Relaxed structures from a DFT study of the reaction SiH2Cl2(g) → SiH2Cl* + Cl* (dissociative adsorption; SiH2Cl goes to the Ge atom and Cl to the Si atom) at the two atoms of one dimer (bare Si and bare Ge) on otherwise H-covered Si0.75Ge0.25(001)-2×1, strained to the lattice of Si (−1.0%)

They can include metastable forms and reference structures, such as a clean host or a free molecule. Learned potentials proposed many of the starting structures, and made any amorphous part.

A slab (Cl2Ge28H48Si85), relaxed in r2SCAN+rVV10 with the first 64 atoms held:
163
Lattice="15.3748 0 0 0 15.3748 0 0 0 27.5" pbc="T T F"
H 1.922 0.796 6.033
H 5.766 0.796 6.033
H 9.609 0.796 6.033
H 13.453 0.758 6
H 1.922 3.047 6.033
H 5.766 3.047 6.033
H 9.609 3.047 6.033
H 13.453 3.085 6
H 1.922 4.64 6.033
H 5.766 4.64 6.033
H 9.609 4.602 6
H 13.453 4.602 6
H 1.922 6.891 6.033
H 5.766 6.891 6.033
H 9.609 6.929 6
H 13.453 6.929 6
H 1.922 8.446 6
H 5.766 8.483 6.033
H 9.609 8.483 6.033
H 13.453 8.483 6.033
H 5.766 10.735 6.033
H 9.609 10.735 6.033
H 13.453 10.735 6.033
H 1.922 10.773 6
H 1.922 12.327 6.033
H 5.766 12.327 6.033
H 9.609 12.327 6.033
H 13.453 12.327 6.033
H 1.922 14.579 6.033
H 5.766 14.579 6.033
H 9.609 14.579 6.033
H 13.453 14.579 6.033
Si 1.922 1.922 7.009
Si 5.766 1.922 7.009
Si 9.609 1.922 7.009
Ge 13.453 1.922 7.009
Si 1.922 5.766 7.009
Si 5.766 5.766 7.009
Ge 9.609 5.766 7.009
Ge 13.453 5.766 7.009
Ge 1.922 9.609 7.009
Si 5.766 9.609 7.009
Si 9.609 9.609 7.009
Si 13.453 9.609 7.009
Si 1.922 13.453 7.009
Si 5.766 13.453 7.009
Si 9.609 13.453 7.009
Si 13.453 13.453 7.009
Si 0 1.922 8.391
Ge 3.844 1.922 8.391
Si 7.687 1.922 8.391
Si 11.531 1.922 8.391
Ge 0 5.766 8.391
Si 3.844 5.766 8.391
Si 7.687 5.766 8.391
Si 11.531 5.766 8.391
Si 0 9.609 8.391
Si 3.844 9.609 8.391
Si 7.687 9.609 8.391
Si 11.531 9.609 8.391
Ge 0 13.453 8.391
Ge 3.844 13.453 8.391
Si 7.687 13.453 8.391
Si 11.531 13.453 8.391
Si 11.571 3.843 9.736
Si 7.627 3.851 9.747
Si 7.674 11.527 9.747
Si 11.539 11.532 9.739
Si 7.654 0 9.761
Ge 11.562 -0.001 9.793
Si 15.348 0.025 9.778
Si 15.357 3.814 9.765
Si 3.86 3.867 9.769
Si 0.011 7.713 9.763
Si 3.869 7.69 9.756
Ge 7.645 7.685 9.803
Ge 11.543 7.688 9.781
Si 0.007 11.509 9.755
Si 3.856 11.509 9.762
Ge 3.873 15.371 9.843
Si 1.884 0.006 11.108
Si 1.919 3.845 11.063
Ge 9.601 3.853 11.071
Si 1.937 7.691 11.067
Si 9.606 7.695 11.132
Si 1.931 11.52 11.067
Si 9.608 11.528 11.053
Si 9.575 15.373 11.081
Si 13.484 0.007 11.239
Si 13.455 3.784 11.163
Si 5.747 3.856 11.191
Si 5.72 7.688 11.231
Ge 13.497 7.713 11.235
Ge 5.765 11.544 11.221
Ge 13.463 11.554 11.185
Si 5.807 15.353 11.251
Si 1.91 1.938 12.4
Si 9.604 1.904 12.414
Si 1.915 5.764 12.388
Si 1.931 9.607 12.401
Si 9.622 9.625 12.424
Si 1.922 13.442 12.395
Si 9.592 13.444 12.378
Si 9.622 5.79 12.46
Ge 5.733 1.936 12.642
Si 13.424 1.918 12.621
Ge 13.493 5.69 12.609
Si 13.487 9.658 12.638
Si 13.496 13.476 12.628
Ge 5.713 5.76 12.668
Ge 5.749 9.587 12.705
Si 5.78 13.467 12.672
Ge 0.07 1.937 13.924
Si 11.42 1.912 13.887
Si 3.689 1.954 13.911
Si 0.124 5.748 13.891
Si 11.494 5.691 13.896
Si 3.667 5.777 13.941
Si 0.106 9.628 13.876
Si 7.822 9.628 13.94
Si 11.497 9.678 13.872
Si 0.116 13.439 13.896
Si 7.812 13.438 13.903
Si 3.737 13.453 13.882
Ge 11.449 13.458 13.889
Ge 7.793 1.9 13.961
Ge 7.784 5.796 13.991
Si 3.687 9.564 13.958
Ge 10.632 7.688 14.82
Si 10.825 0.016 15.142
Si 0.619 7.693 15.088
Si 0.681 11.528 15.133
Si 8.414 11.541 15.148
Si 10.817 11.525 15.147
Si 0.682 15.346 15.14
Ge 3.122 0.001 15.157
Si 10.88 3.816 15.155
Si 0.712 3.873 15.17
Si 3.109 3.855 15.156
Si 3.006 7.672 15.171
Ge 3.124 11.533 15.173
Si 8.427 15.32 15.164
Ge 8.447 3.839 15.266
Si 8.08 7.758 15.315
Cl 6.049 7.837 16.331
H 11.39 0.013 16.523
H 3.674 3.843 16.538
H 11.496 3.808 16.514
H 0.035 7.691 16.463
H 0.111 11.523 16.512
H 11.377 11.523 16.53
H 7.877 11.557 16.54
H 0.133 15.331 16.527
H 0.15 3.893 16.552
H 3.364 7.65 16.611
H 3.678 11.566 16.603
H 7.892 15.293 16.557
H 3.688 15.369 16.583
H 7.923 3.822 16.709
Cl 10.974 7.741 17.409
Si 8.809 7.797 17.517
H 8.473 6.61 18.336
H 8.533 9.039 18.274

A slab (Cl2Ge28H48Si85), relaxed in r2SCAN+rVV10 with the first 64 atoms held:
163
Lattice="15.3748 0 0 0 15.3748 0 0 0 27.5" pbc="T T F"
H 1.922 0.796 6.033
H 5.766 0.796 6.033
H 9.609 0.796 6.033
H 13.453 0.758 6
H 1.922 3.047 6.033
H 5.766 3.047 6.033
H 9.609 3.047 6.033
H 13.453 3.085 6
H 1.922 4.64 6.033
H 5.766 4.64 6.033
H 9.609 4.602 6
H 13.453 4.602 6
H 1.922 6.891 6.033
H 5.766 6.891 6.033
H 9.609 6.929 6
H 13.453 6.929 6
H 1.922 8.446 6
H 5.766 8.483 6.033
H 9.609 8.483 6.033
H 13.453 8.483 6.033
H 5.766 10.735 6.033
H 9.609 10.735 6.033
H 13.453 10.735 6.033
H 1.922 10.773 6
H 1.922 12.327 6.033
H 5.766 12.327 6.033
H 9.609 12.327 6.033
H 13.453 12.327 6.033
H 1.922 14.579 6.033
H 5.766 14.579 6.033
H 9.609 14.579 6.033
H 13.453 14.579 6.033
Si 1.922 1.922 7.009
Si 5.766 1.922 7.009
Si 9.609 1.922 7.009
Ge 13.453 1.922 7.009
Si 1.922 5.766 7.009
Si 5.766 5.766 7.009
Ge 9.609 5.766 7.009
Ge 13.453 5.766 7.009
Ge 1.922 9.609 7.009
Si 5.766 9.609 7.009
Si 9.609 9.609 7.009
Si 13.453 9.609 7.009
Si 1.922 13.453 7.009
Si 5.766 13.453 7.009
Si 9.609 13.453 7.009
Si 13.453 13.453 7.009
Si 0 1.922 8.391
Ge 3.844 1.922 8.391
Si 7.687 1.922 8.391
Si 11.531 1.922 8.391
Ge 0 5.766 8.391
Si 3.844 5.766 8.391
Si 7.687 5.766 8.391
Si 11.531 5.766 8.391
Si 0 9.609 8.391
Si 3.844 9.609 8.391
Si 7.687 9.609 8.391
Si 11.531 9.609 8.391
Ge 0 13.453 8.391
Ge 3.844 13.453 8.391
Si 7.687 13.453 8.391
Si 11.531 13.453 8.391
Si 7.63 3.846 9.738
Si 11.573 3.845 9.742
Si 7.68 11.531 9.738
Si 11.551 11.533 9.737
Si 7.659 0 9.759
Si 15.35 0.025 9.776
Si 15.339 3.819 9.778
Si 3.854 3.868 9.77
Si 0.003 7.713 9.766
Si 3.862 7.689 9.751
Ge 7.66 7.685 9.795
Ge 11.554 7.687 9.781
Si 3.853 11.508 9.762
Si 15.367 11.504 9.767
Ge 3.875 15.371 9.843
Ge 11.566 15.373 9.792
Si 9.616 11.542 11.032
Si 1.885 0.006 11.108
Si 1.911 3.844 11.063
Ge 9.595 3.855 11.064
Si 1.932 7.691 11.064
Si 9.616 7.696 11.127
Si 1.925 11.52 11.067
Si 9.58 15.372 11.08
Si 13.489 0.007 11.237
Si 5.752 3.843 11.178
Si 13.441 3.816 11.204
Si 5.727 7.687 11.204
Ge 13.454 11.525 11.225
Ge 5.772 11.554 11.208
Si 5.811 15.351 11.247
Ge 13.499 7.711 11.257
Si 1.909 1.937 12.401
Si 9.613 1.905 12.404
Si 1.901 5.764 12.387
Si 1.923 9.604 12.4
Si 9.672 9.644 12.387
Si 1.922 13.442 12.396
Si 9.599 13.445 12.374
Si 9.655 5.786 12.45
Ge 5.737 1.932 12.638
Si 13.425 1.918 12.621
Ge 5.717 5.761 12.632
Si 13.496 13.475 12.63
Ge 13.44 5.725 12.687
Ge 5.76 9.582 12.668
Si 13.444 9.623 12.706
Si 5.788 13.466 12.672
Ge 0.071 1.937 13.927
Ge 7.801 1.888 13.946
Si 11.425 1.919 13.884
Si 3.694 1.95 13.906
Si 0.127 5.764 13.917
Si 3.681 5.761 13.911
Si 0.112 9.611 13.901
Si 3.708 9.58 13.925
Si 11.426 9.554 13.947
Si 7.843 9.651 13.875
Si 0.118 13.437 13.899
Si 7.82 13.424 13.902
Si 3.743 13.455 13.876
Ge 11.453 13.453 13.89
Ge 7.775 5.764 13.981
Si 11.411 5.826 13.984
Si 8.792 7.739 14.781
Si 10.832 0.017 15.136
Si 10.924 3.844 15.137
Si 3.116 3.852 15.149
Si 0.694 7.692 15.131
Si 3.094 7.674 15.141
Si 0.691 11.525 15.136
Si 8.454 11.527 15.136
Si 10.855 11.499 15.132
Si 0.687 15.345 15.142
Ge 3.127 0 15.156
Ge 8.495 3.812 15.248
Si 0.719 3.874 15.173
Ge 3.134 11.534 15.164
Si 8.433 15.313 15.159
Ge 11.078 7.707 15.535
H 5.752 5.815 16.437
H 11.391 0.016 16.52
H 11.49 3.79 16.517
H 3.691 3.854 16.528
H 0.146 7.691 16.519
H 3.624 7.663 16.536
H 0.138 11.528 16.522
H 7.88 11.503 16.514
H 11.38 11.536 16.529
H 0.143 15.33 16.531
H 0.175 3.885 16.563
H 3.702 11.552 16.59
H 7.894 15.295 16.551
H 3.7 15.369 16.581
H 7.927 3.806 16.675
Cl 6.707 8.428 17.188
Si 6.313 6.458 17.639
H 7.579 5.858 18.09
Cl 4.947 6.362 19.144

A slab (Cl2Ge28H48Si85), relaxed in r2SCAN+rVV10 with the first 64 atoms held:
163
Lattice="15.3748 0 0 0 15.3748 0 0 0 27.5" pbc="T T F"
H 1.922 0.796 6.033
H 5.766 0.796 6.033
H 9.609 0.796 6.033
H 13.453 0.758 6
H 1.922 3.047 6.033
H 5.766 3.047 6.033
H 9.609 3.047 6.033
H 13.453 3.085 6
H 1.922 4.64 6.033
H 5.766 4.64 6.033
H 9.609 4.602 6
H 13.453 4.602 6
H 1.922 6.891 6.033
H 5.766 6.891 6.033
H 9.609 6.929 6
H 13.453 6.929 6
H 1.922 8.446 6
H 5.766 8.483 6.033
H 9.609 8.483 6.033
H 13.453 8.483 6.033
H 5.766 10.735 6.033
H 9.609 10.735 6.033
H 13.453 10.735 6.033
H 1.922 10.773 6
H 1.922 12.327 6.033
H 5.766 12.327 6.033
H 9.609 12.327 6.033
H 13.453 12.327 6.033
H 1.922 14.579 6.033
H 5.766 14.579 6.033
H 9.609 14.579 6.033
H 13.453 14.579 6.033
Si 1.922 1.922 7.009
Si 5.766 1.922 7.009
Si 9.609 1.922 7.009
Ge 13.453 1.922 7.009
Si 1.922 5.766 7.009
Si 5.766 5.766 7.009
Ge 9.609 5.766 7.009
Ge 13.453 5.766 7.009
Ge 1.922 9.609 7.009
Si 5.766 9.609 7.009
Si 9.609 9.609 7.009
Si 13.453 9.609 7.009
Si 1.922 13.453 7.009
Si 5.766 13.453 7.009
Si 9.609 13.453 7.009
Si 13.453 13.453 7.009
Si 0 1.922 8.391
Ge 3.844 1.922 8.391
Si 7.687 1.922 8.391
Si 11.531 1.922 8.391
Ge 0 5.766 8.391
Si 3.844 5.766 8.391
Si 7.687 5.766 8.391
Si 11.531 5.766 8.391
Si 0 9.609 8.391
Si 3.844 9.609 8.391
Si 7.687 9.609 8.391
Si 11.531 9.609 8.391
Ge 0 13.453 8.391
Ge 3.844 13.453 8.391
Si 7.687 13.453 8.391
Si 11.531 13.453 8.391
Si 7.631 3.846 9.737
Si 11.574 3.845 9.742
Si 7.678 11.532 9.736
Si 11.548 11.531 9.739
Si 7.659 0 9.759
Ge 11.565 -0.002 9.793
Si 15.35 0.025 9.776
Si 15.34 3.819 9.777
Si 3.854 3.868 9.77
Si 0.002 7.713 9.765
Si 3.863 7.689 9.752
Ge 7.661 7.685 9.797
Ge 11.553 7.688 9.783
Si 3.852 11.508 9.762
Si 15.367 11.505 9.765
Ge 3.876 15.371 9.844
Si 9.609 11.536 11.035
Si 1.885 0.007 11.106
Si 1.911 3.845 11.063
Ge 9.596 3.854 11.062
Si 1.931 7.69 11.063
Si 9.616 7.692 11.134
Si 1.924 11.522 11.065
Si 9.578 15.373 11.081
Si 13.489 0.008 11.236
Si 5.754 3.842 11.176
Si 13.444 3.816 11.203
Si 5.73 7.687 11.205
Ge 13.455 11.527 11.222
Ge 5.772 11.557 11.207
Si 5.813 15.353 11.249
Ge 13.499 7.709 11.257
Si 1.909 1.938 12.4
Si 9.607 1.906 12.405
Si 1.9 5.765 12.388
Si 1.92 9.605 12.395
Si 9.658 9.639 12.399
Si 1.922 13.443 12.394
Si 9.599 13.443 12.373
Si 9.656 5.78 12.455
Ge 5.741 1.934 12.642
Si 13.425 1.919 12.619
Ge 5.721 5.759 12.629
Si 13.497 13.476 12.627
Ge 13.446 5.723 12.689
Ge 5.759 9.586 12.666
Si 13.45 9.625 12.7
Si 5.789 13.467 12.672
Ge 0.071 1.939 13.927
Si 11.423 1.919 13.877
Si 3.694 1.951 13.903
Si 0.13 5.766 13.925
Si 3.684 5.761 13.904
Si 0.114 9.611 13.901
Si 3.705 9.582 13.916
Si 11.43 9.564 13.935
Si 7.826 9.653 13.907
Si 0.118 13.439 13.897
Si 7.821 13.429 13.903
Si 3.743 13.457 13.875
Ge 11.454 13.455 13.887
Ge 7.802 1.901 13.96
Ge 7.772 5.757 13.987
Si 11.42 5.812 13.984
Si 8.801 7.729 14.751
Si 10.834 0.019 15.133
Si 10.929 3.834 15.145
Si 3.121 3.854 15.146
Si 0.707 7.696 15.134
Si 3.109 7.674 15.138
Si 0.69 11.526 15.132
Si 8.46 11.538 15.144
Si 10.861 11.502 15.13
Si 0.687 15.347 15.141
Ge 3.127 0.002 15.155
Si 0.723 3.873 15.175
Ge 3.133 11.535 15.158
Si 8.435 15.317 15.16
Ge 8.5 3.822 15.273
Ge 11.072 7.71 15.492
H 11.396 0.018 16.516
H 11.511 3.748 16.513
H 3.7 3.856 16.521
H 0.163 7.706 16.523
H 3.664 7.665 16.524
H 0.139 11.528 16.519
H 7.896 11.525 16.526
H 11.389 11.535 16.527
H 0.143 15.331 16.53
H 0.184 3.877 16.567
H 3.701 11.551 16.585
H 7.9 15.291 16.553
H 3.7 15.369 16.579
H 7.928 3.843 16.697
Cl 13.383 5.825 17.995
Cl 10.09 5.673 18.643
H 11.708 8.058 18.732
Si 11.844 6.633 19.071
H 12.133 6.414 20.499
